Relaxed surfaces of PrCsRu4SiAs3 (P4mm)

Miller indices refer to the conventional cell with roughly a = 4.2 Å, c = 11.9 Å. A slab's termination, or an adsorbate's site, needn't be the most stable one. Unless it was free, the lattice is the bulk crystal's, which may come from another functional.

A (001) slab (6 As, 2 Cs, 2 Pr, 8 Ru and 2 Si atoms), relaxed in r2SCAN with the first 6 atoms held:
20
Lattice="5.9388 0 0 0 5.9388 0 0 0 28.4965" pbc="T T F"
As 2.969 0 12.977
As 0 2.969 12.977
Pr 0 0 14.298
Pr 2.969 2.969 14.298
Si 2.969 0 15.678
Si 0 2.969 15.678
Cs 2.969 0 8.512
As 0 0 10.543
As 2.969 2.969 10.543
Ru 1.483 1.487 11.772
Ru 4.456 1.487 11.772
Ru 1.483 4.452 11.772
Ru 4.456 4.452 11.772
Ru 1.488 1.481 16.72
Ru 4.45 1.481 16.72
Ru 1.488 4.458 16.72
Ru 4.45 4.458 16.72
As 0 0 17.919
As 2.969 2.969 17.919
Cs 0 2.969 19.968

A (101) slab (9 As, 3 Cs, 3 Pr, 12 Ru and 3 Si atoms), relaxed in r2SCAN with the first 12 atoms held:
30
Lattice="4.1994 0 0 0 12.8236 0 0 0 28.3118" pbc="T T F"
As 0 0.602 12.186
Ru 0 6.932 12.158
As 2.1 8.072 12.553
Si 2.1 10.624 13.437
As 0 5.087 13.74
Ru 0 11.608 13.778
Ru 2.1 6.245 14.142
Cs 2.1 2.174 14.953
Pr 0 8.633 14.969
Ru 2.1 10.92 15.762
Ru 0 5.557 16.126
As 0 12.051 16.154
Ru 0 8.355 8.391
As 2.1 9.522 8.577
Si 2.1 11.918 9.482
As 0 6.476 9.789
Ru 0 0.044 9.892
Ru 2.1 7.643 10.188
Cs 2.1 3.543 10.698
Pr 0 10.019 10.897
Ru 2.1 12.307 11.815
As 2.1 6.75 16.459
Si 2.1 9.188 17.317
Ru 0 10.166 17.737
As 0 3.927 18.033
Ru 2.1 5.003 18.03
Pr 0 7.066 19.05
Cs 2.1 0.544 19.076
Ru 2.1 9.323 19.585
As 0 10.183 20.2

A (112) slab (12 As, 4 Cs, 4 Pr, 16 Ru and 4 Si atoms), relaxed in r2SCAN with the first 18 atoms held:
40
Lattice="5.9388 0 0 0 13.4937 0 0 0 26.4681" pbc="T T F"
As 2.969 9.632 11.349
Ru 1.485 0.152 11.663
Ru 4.454 0.152 11.663
Cs 0 4.026 11.909
Pr 0 10.818 11.931
Ru 1.485 7.895 12.151
Ru 4.454 7.895 12.151
Si 2.969 12.057 12.538
As 2.969 6.141 12.945
As 0 0.572 13.523
As 0 8.325 14.016
Ru 1.485 12.338 14.329
Ru 4.454 12.338 14.329
Cs 2.969 2.719 14.575
Pr 2.969 9.511 14.597
Ru 1.485 6.588 14.818
Ru 4.454 6.588 14.818
Si 0 10.75 15.204
As 0 2.788 8.19
Cs 2.969 5.377 8.701
As 0 10.939 8.728
Ru 1.626 1.367 9.083
Ru 4.313 1.367 9.083
Pr 2.969 12.098 9.225
Ru 1.461 9.257 9.604
Ru 4.478 9.257 9.604
Si 0 13.321 9.847
As 0 7.463 10.257
As 2.969 1.959 10.972
As 0 4.744 15.45
As 2.969 12.709 16.23
As 2.969 7.017 16.702
Ru 1.477 10.941 16.922
Ru 4.461 10.941 16.922
Ru 1.326 5.329 17.347
Ru 4.612 5.329 17.347
Pr 0 8.221 17.3
Cs 0 1.343 17.799
Si 2.969 9.409 17.771
As 2.969 3.846 18.162

A (213) slab (21 As, 7 Cs, 7 Pr, 28 Ru and 7 Si atoms), relaxed in r2SCAN with the first 28 atoms held:
70
Lattice="9.3901 0 0 -1.878 13.3623 0 0 0 27.9168" pbc="T T F"
Si 0.939 1.583 12.008
Ru 1.878 5.918 12.064
As 5.634 12.521 12.1
Pr 3.756 3.23 12.278
Cs 2.817 9.956 12.257
Ru 5.634 0.639 12.447
As 0 7.425 12.399
As 6.573 4.824 12.572
Ru 4.695 6.314 12.915
Ru 8.451 1.035 13.299
Si 6.573 2.375 13.711
Ru 7.512 6.71 13.767
As 1.878 13.312 13.803
Pr 0 4.022 13.981
Cs -0.939 10.748 13.96
As 5.634 8.217 14.101
Ru 1.878 1.43 14.15
As 2.817 5.615 14.275
Ru 0.939 7.106 14.618
Ru 4.695 1.826 15.002
Si 2.817 3.167 15.414
As 0 0.742 15.506
Ru 3.756 7.501 15.47
Pr 5.634 4.814 15.684
Cs 4.695 11.54 15.663
As 1.878 9.008 15.804
Ru 7.512 2.222 15.853
As 8.451 6.407 15.978
Ru -0.694 12.34 8.291
Cs 1.163 8.215 8.49
As 3.607 11.151 8.648
Si 6.589 13.141 8.641
Pr 1.837 1.612 8.841
Ru 0.149 4.3 8.903
As 7.54 5.6 8.974
As 4.62 3.23 9.173
Ru 1.801 12.491 9.153
Ru 2.782 4.652 9.694
Ru 4.678 12.832 9.884
Cs 6.532 9.157 10.16
Si 4.696 0.905 10.287
Pr 7.559 2.493 10.334
Ru 5.637 5.098 10.358
As 0.016 11.669 10.472
As 3.757 6.622 10.681
Ru 7.519 13.194 10.776
As 0.946 3.96 11.037
Ru 8.446 5.516 11.205
Ru 2.825 0.254 11.621
Ru 6.551 7.858 16.294
Ru 0.934 2.63 16.729
Si 8.443 4.036 16.98
As 5.627 1.553 17.233
Ru 0.013 8.281 17.172
As 7.517 9.884 17.28
Ru 3.735 3.053 17.594
Pr 1.79 5.564 17.611
As 4.667 7.159 17.711
Cs 0.986 12.37 17.71
Ru 2.794 8.692 18.038
Ru 6.625 3.479 18.284
Si 4.813 4.77 18.729
Ru 5.763 9.057 18.715
As 1.846 2.6 18.976
Ru -0.171 3.856 19.074
Pr 7.569 6.478 19.079
As 3.942 10.419 19.138
As 0.898 7.976 19.389
Ru -1.182 9.297 19.433
Cs 6.363 13.329 19.44

A (203) slab (18 As, 6 Cs, 6 Pr, 24 Ru and 6 Si atoms), relaxed in r2SCAN with the first 24 atoms held:
60
Lattice="4.1994 0 0 0 27.3121 0 0 0 28.5292" pbc="T T F"
Cs 2.1 15.052 12.127
Ru 2.1 10.9 12.336
Ru 0 24.556 12.336
As 2.1 6.612 12.473
As 0 11.962 12.887
Pr 0 21.44 13.082
As 0 3.485 13.214
Si 2.1 9.008 13.718
Ru 2.1 4.573 13.779
Ru 0 18.229 13.779
Cs 2.1 0.427 13.99
Ru 0 9.932 14.199
Ru 2.1 23.588 14.199
As 2.1 19.299 14.336
As 0 24.649 14.75
Pr 0 6.815 14.945
As 0 16.173 15.077
Ru 0 3.604 15.642
Ru 2.1 17.26 15.642
Si 2.1 21.695 15.581
Cs 2.1 13.115 15.853
Ru 2.1 8.963 16.062
Ru 0 22.619 16.062
As 2.1 4.675 16.199
Ru 0 7.466 8.399
As 2.1 8.596 8.746
As 0 5.406 9.516
Pr 0 23.648 9.467
Si 2.1 10.852 9.976
Ru 2.1 6.509 10.073
Cs 2.1 2.36 10.163
Ru 0 20.257 10.286
Ru 0 11.733 10.53
Ru 2.1 25.392 10.522
As 2.1 21.323 10.612
As 0 26.476 10.651
Pr 0 8.774 11.116
As 0 18.132 11.368
Ru 0 5.532 11.928
Ru 2.1 19.229 11.93
Si 2.1 23.569 11.891
As 0 9.981 16.646
Pr 0 19.473 16.865
As 0 1.668 17.268
Si 2.1 6.998 17.348
Ru 2.1 2.714 17.451
Ru 0 16.262 17.458
Cs 2.1 25.759 17.81
Ru 0 7.892 17.916
Ru 2.1 21.613 17.916
As 2.1 17.345 18.083
As 0 22.644 18.491
Pr 0 4.637 18.766
As 0 14.245 18.823
Ru 2.1 15.221 19.127
Si 2.1 19.652 19.256
Ru 2.1 6.788 19.614
Ru 0 20.589 19.648
Cs 2.1 10.792 19.724
As 0 7.535 20.359

A (100) slab (9 As, 3 Cs, 3 Pr, 12 Ru and 3 Si atoms), relaxed in r2SCAN with the first 10 atoms held:
30
Lattice="4.1994 0 0 0 12.1165 0 0 0 26.8784" pbc="T T F"
Si 2.1 1.311 12.389
Ru 0 2.352 12.389
Cs 2.1 5.939 12.389
Ru 0 9.52 12.389
As 2.1 10.727 12.389
Ru 2.1 2.352 14.489
As 0 3.548 14.489
As 0 8.295 14.489
Ru 2.1 9.52 14.489
Pr 0 12.047 14.489
Cs 2.1 5.952 8.095
As 2.1 10.744 8.148
Si 2.1 1.214 8.218
Ru 0 2.251 8.292
Ru 0 9.586 8.39
Pr 0 12.017 10.194
Ru 2.1 2.359 10.292
As 0 3.541 10.27
As 0 8.259 10.331
Ru 2.1 9.512 10.299
Si 2.1 1.242 16.519
As 2.1 10.812 16.48
Ru 0 2.306 16.602
Ru 0 9.591 16.571
Cs 2.1 5.936 17.143
Ru 2.1 2.095 18.625
Ru 2.1 9.75 18.565
As 0 3.113 18.935
As 0 8.737 18.896
Pr 0 11.992 18.905

A (201) slab (30 As, 10 Cs, 10 Pr, 40 Ru and 10 Si atoms), relaxed in r2SCAN with the first 38 atoms held:
100
Lattice="8.3987 0 0 0 24.5941 0 0 0 26.7243" pbc="T T F"
Si 2.1 0.216 11.537
Si 6.299 0.216 11.537
Ru 0 1.242 11.715
Ru 4.199 1.242 11.715
Ru 2.1 13.539 11.715
Ru 6.299 13.539 11.715
As 0 14.718 11.919
As 4.199 14.718 11.919
Cs 2.1 4.776 12.328
Cs 6.299 4.776 12.328
As 0 19.394 12.73
As 4.199 19.394 12.73
Ru 0 8.305 12.939
Ru 4.199 8.305 12.939
Ru 2.1 20.602 12.939
Ru 6.299 20.602 12.939
As 2.1 9.494 13.145
As 6.299 9.494 13.145
Pr 0 23.092 13.371
Pr 4.199 23.092 13.371
Si 2.1 12.154 13.606
Si 6.299 12.154 13.606
Ru 2.1 0.883 13.784
Ru 6.299 0.883 13.784
Ru 0 13.181 13.784
Ru 4.199 13.181 13.784
As 0 2.062 13.988
As 4.199 2.062 13.988
Cs 2.1 16.715 14.397
Cs 6.299 16.715 14.397
As 0 6.739 14.799
As 4.199 6.739 14.799
Ru 2.1 7.946 15.008
Ru 6.299 7.946 15.008
Ru 0 20.243 15.008
Ru 4.199 20.243 15.008
As 2.1 21.432 15.214
As 6.299 21.432 15.214
Cs 2.1 5.489 8.104
As 0 20.595 8.465
As 4.199 20.595 8.465
Ru 0.007 9.081 8.997
Ru 4.192 9.081 8.997
As 2.1 10.269 8.992
As 6.299 10.26 8.978
Ru 2.1 21.521 8.964
Ru 6.299 21.522 8.963
Pr 4.203 23.867 9.062
Pr 8.395 23.867 9.062
Si 2.1 12.784 9.482
Si 6.299 12.78 9.481
As 0.005 2.521 9.569
As 4.194 2.521 9.569
Ru 2.1 1.467 9.67
Ru 6.299 1.479 9.678
Ru 4.2 13.793 9.743
Ru 8.398 13.793 9.743
Cs 2.1 17.608 9.925
Cs 6.299 17.608 9.917
As 4.202 7.448 10.683
As 8.396 7.448 10.683
Ru 2.1 8.672 10.873
Ru 6.299 8.678 10.871
Ru 0 21.035 10.893
Ru 4.199 21.035 10.893
Pr 4.201 11.148 11.223
Pr 8.397 11.148 11.223
As 2.1 22.233 11.191
As 6.299 22.232 11.191
Pr 0.002 10.408 15.514
Pr 4.197 10.408 15.514
Si 2.1 24.016 15.602
Si 6.299 24.015 15.602
Ru 6.299 12.817 15.85
Ru 0 0.457 15.86
Ru 4.2 0.457 15.86
Ru 2.1 12.814 15.851
As 0.002 13.973 16.077
As 4.197 13.973 16.077
Cs 2.1 3.864 16.795
Cs 6.299 3.864 16.787
Ru 0.001 7.701 16.928
Ru 4.199 7.701 16.928
Ru 2.1 19.953 17
Ru 6.299 19.961 17.008
As 4.204 18.922 17.13
As 8.394 18.922 17.13
As 2.1 8.808 17.325
As 6.299 8.806 17.326
Si 2.1 11.339 17.702
Si 6.299 11.335 17.694
Pr 0.002 22.244 17.658
Pr 4.197 22.244 17.658
Ru 4.205 12.367 17.803
Ru 8.393 12.367 17.803
Ru 2.1 24.523 17.818
Ru 6.299 24.524 17.817
As 0 0.878 18.288
As 4.199 0.878 18.288
Cs 6.299 15.963 18.65

A (302) slab (24 As, 8 Cs, 8 Pr, 32 Ru and 8 Si atoms), relaxed in r2SCAN with the first 31 atoms held:
80
Lattice="4.1994 0 0 0 37.3071 0 0 0 27.9923" pbc="T T F"
Ru 0 25.43 12.032
Pr 0 35.349 12.169
Ru 0 7.857 12.282
As 2.1 9.033 12.553
Ru 2.1 0.401 12.714
As 0 18.942 12.688
Cs 2.1 28.925 12.839
As 0 1.566 12.983
Ru 2.1 20.136 12.964
Si 2.1 11.664 13.161
Ru 0 12.679 13.396
Pr 0 22.598 13.533
Ru 0 32.414 13.645
As 2.1 33.59 13.917
As 0 6.191 14.052
Ru 2.1 24.957 14.078
Cs 2.1 16.174 14.203
Ru 2.1 7.385 14.327
As 0 26.123 14.347
Si 2.1 36.221 14.525
Ru 0 37.235 14.759
Pr 0 9.847 14.896
Ru 0 19.663 15.009
As 2.1 20.839 15.281
Ru 2.1 12.206 15.441
As 0 30.747 15.415
Cs 2.1 3.423 15.567
As 0 13.372 15.711
Ru 2.1 31.941 15.691
Si 2.1 23.47 15.889
Ru 0 24.485 16.123
Ru 0 8.883 8.386
As 2.1 10.064 8.446
As 0 20.373 8.487
Ru 2.1 21.274 9.045
Si 2.1 12.547 9.092
Pr 0 23.553 9.26
Ru 0 13.536 9.397
Cs 2.1 17.311 9.763
Ru 0 33.445 9.755
As 2.1 34.622 9.838
As 0 7.16 9.972
Ru 2.1 25.709 10.023
As 0 26.772 9.989
Ru 2.1 8.363 10.245
Si 2.1 37.069 10.452
Pr 0 10.803 10.7
Ru 0 0.758 10.763
Ru 0 20.676 10.942
Cs 2.1 4.332 11.184
As 2.1 21.847 11.312
As 0 31.72 11.333
Ru 2.1 13.179 11.372
As 0 14.335 11.614
Ru 2.1 32.921 11.611
Si 2.1 24.359 11.849
Pr 0 34.365 16.333
Ru 0 6.937 16.373
As 2.1 8.147 16.577
Ru 2.1 36.784 16.806
Ru 2.1 19.259 16.985
As 0 0.63 17.086
As 0 18.219 17.084
Si 2.1 10.655 17.174
Cs 2.1 27.815 17.238
Ru 0 11.67 17.488
Ru 0 31.609 17.593
Pr 0 21.547 17.716
Ru 2.1 23.873 18.097
As 2.1 32.692 18.054
Ru 2.1 6.575 18.324
As 0 5.497 18.441
Cs 2.1 14.974 18.494
As 0 24.788 18.588
Si 2.1 35.209 18.569
Ru 0 36.239 18.726
Pr 0 8.717 19.121
Ru 2.1 11.026 19.416
Cs 2.1 2.521 19.587
As 0 11.944 19.936

A (213) slab (21 As, 7 Cs, 7 Pr, 28 Ru and 7 Si atoms), relaxed in r2SCAN with the first 25 atoms held:
70
Lattice="9.3901 0 0 -1.878 13.3623 0 0 0 28.1752" pbc="T T F"
Ru 6.573 7.897 11.938
Ru 0.939 2.618 12.322
Si 8.451 3.959 12.734
As 5.634 1.534 12.826
Ru 0 8.293 12.79
Pr 1.878 5.605 13.004
Cs 0.939 12.332 12.983
As 7.512 9.8 13.125
Ru 3.756 3.014 13.174
As 4.695 7.199 13.299
Ru 2.817 8.689 13.641
Ru 6.573 3.41 14.025
Si 4.695 4.75 14.437
As 1.878 2.326 14.529
Ru 5.634 9.085 14.493
Pr 7.512 6.397 14.707
Cs 6.573 13.124 14.686
As 3.756 10.592 14.828
Ru 0 3.806 14.876
As 0.939 7.991 15.002
Ru -0.939 9.481 15.344
Ru 2.817 4.202 15.728
Si 0.939 5.542 16.14
As 7.512 3.117 16.232
Ru 1.878 9.877 16.196
As 6.568 4.794 8.292
Ru 4.783 6.281 8.741
Ru 8.607 1.272 9.084
Cs -0.632 10.502 9.088
As 3.598 0.181 9.337
Si 6.592 2.478 9.36
Pr 0 3.97 9.554
Ru 7.529 6.624 9.555
As 5.684 8.211 9.711
Ru 1.757 1.484 9.837
As 2.788 5.6 9.882
Ru 0.895 7.031 10.37
Ru 4.693 1.815 10.602
Cs 4.626 11.563 10.927
Si 2.824 3.214 10.999
Ru 3.757 7.495 11.085
As -0.016 0.663 11.218
Pr 5.614 4.857 11.228
As 1.878 8.971 11.412
Ru 7.506 2.217 11.494
As 8.441 6.351 11.69
Cs 4.74 0.534 16.442
Pr 3.738 7.183 16.391
As 0.031 11.451 16.378
Ru 5.622 4.573 16.573
As 6.582 8.8 16.677
Ru 4.671 10.227 17.065
Ru 8.435 5.013 17.449
Si 6.547 6.419 17.664
Ru 7.686 10.594 17.928
As 3.741 3.938 17.965
Ru 1.834 5.415 18.325
Cs 0.928 1.387 18.36
Pr -0.117 7.938 18.401
As 2.715 9.488 18.411
As 5.763 11.918 18.543
Ru 0.774 10.976 18.565
Ru 4.729 5.9 18.993
Si 2.9 7.148 19.425
Ru 3.645 11.378 19.401
As -0.09 4.975 19.709
Pr 5.693 8.931 19.713
Ru 7.306 6.294 19.771
As 1.755 12.687 19.85
Cs 6.233 2.324 20.154

A (201) slab (15 As, 5 Cs, 5 Pr, 20 Ru and 5 Si atoms), relaxed in r2SCAN with the first 19 atoms held:
50
Lattice="4.1994 0 0 0 24.5941 0 0 0 26.316" pbc="T T F"
Pr 0 11.154 11.302
Si 2.1 0.216 11.537
Ru 0 1.242 11.715
Ru 2.1 13.539 11.715
As 0 14.718 11.919
Cs 2.1 4.776 12.328
As 0 19.394 12.73
Ru 0 8.305 12.939
Ru 2.1 20.602 12.939
As 2.1 9.494 13.145
Pr 0 23.092 13.371
Si 2.1 12.154 13.606
Ru 2.1 0.883 13.784
Ru 0 13.181 13.784
As 0 2.062 13.988
Cs 2.1 16.715 14.397
As 0 6.739 14.799
Ru 2.1 7.946 15.008
Ru 0 20.243 15.008
Cs 2.1 5.496 8.267
As 0 20.581 8.476
Ru 0 9.054 9.017
As 2.1 10.238 9.004
Ru 2.1 21.511 8.957
Pr 0 23.92 9.092
As 0 2.555 9.548
Si 2.1 12.754 9.498
Ru 2.1 1.498 9.686
Ru 0 13.77 9.749
Cs 2.1 17.596 9.94
As 0 7.408 10.697
Ru 2.1 8.65 10.878
Ru 0 21.035 10.891
As 2.1 22.233 11.183
As 2.1 21.492 15.137
Pr 0 10.413 15.541
Si 2.1 24.031 15.595
Ru 2.1 12.794 15.848
Ru 0 0.465 15.861
As 0 13.946 16.088
Cs 2.1 3.878 16.805
Ru 0 7.685 16.931
Ru 2.1 20.048 16.981
As 0 18.998 17.107
As 2.1 8.788 17.33
Si 2.1 11.325 17.704
Pr 0 22.286 17.671
Ru 0 12.354 17.818
Ru 2.1 24.527 17.815
As 0 0.884 18.289

A (101) slab (9 As, 3 Cs, 3 Pr, 12 Ru and 3 Si atoms), relaxed in r2SCAN with the first 10 atoms held:
30
Lattice="4.1994 0 0 0 12.8236 0 0 0 27.3992" pbc="T T F"
Si 2.1 11.999 12.158
Ru 0 0.16 12.499
As 0 6.462 12.461
Ru 2.1 7.62 12.862
Cs 2.1 3.549 13.674
Pr 0 10.008 13.69
Ru 2.1 12.296 14.483
Ru 0 6.932 14.846
As 0 0.602 14.874
As 2.1 8.072 15.241
Si 2.1 0.407 8.202
As 0 8.22 8.426
Ru 0 1.326 8.579
Ru 2.1 9.043 9.049
Cs 2.1 5.07 9.386
Pr 0 11.322 9.575
Ru 2.1 0.833 10.508
As 0 1.968 10.862
Ru 0 8.327 10.906
As 2.1 9.481 11.356
Si 2.1 10.603 16.092
As 0 5.064 16.383
Ru 0 11.597 16.479
Ru 2.1 6.249 16.816
Pr 0 8.601 17.773
Cs 2.1 2.034 17.945
Ru 2.1 10.851 18.354
Ru 0 5.709 18.655
As 0 11.697 18.942
As 2.1 6.705 19.201
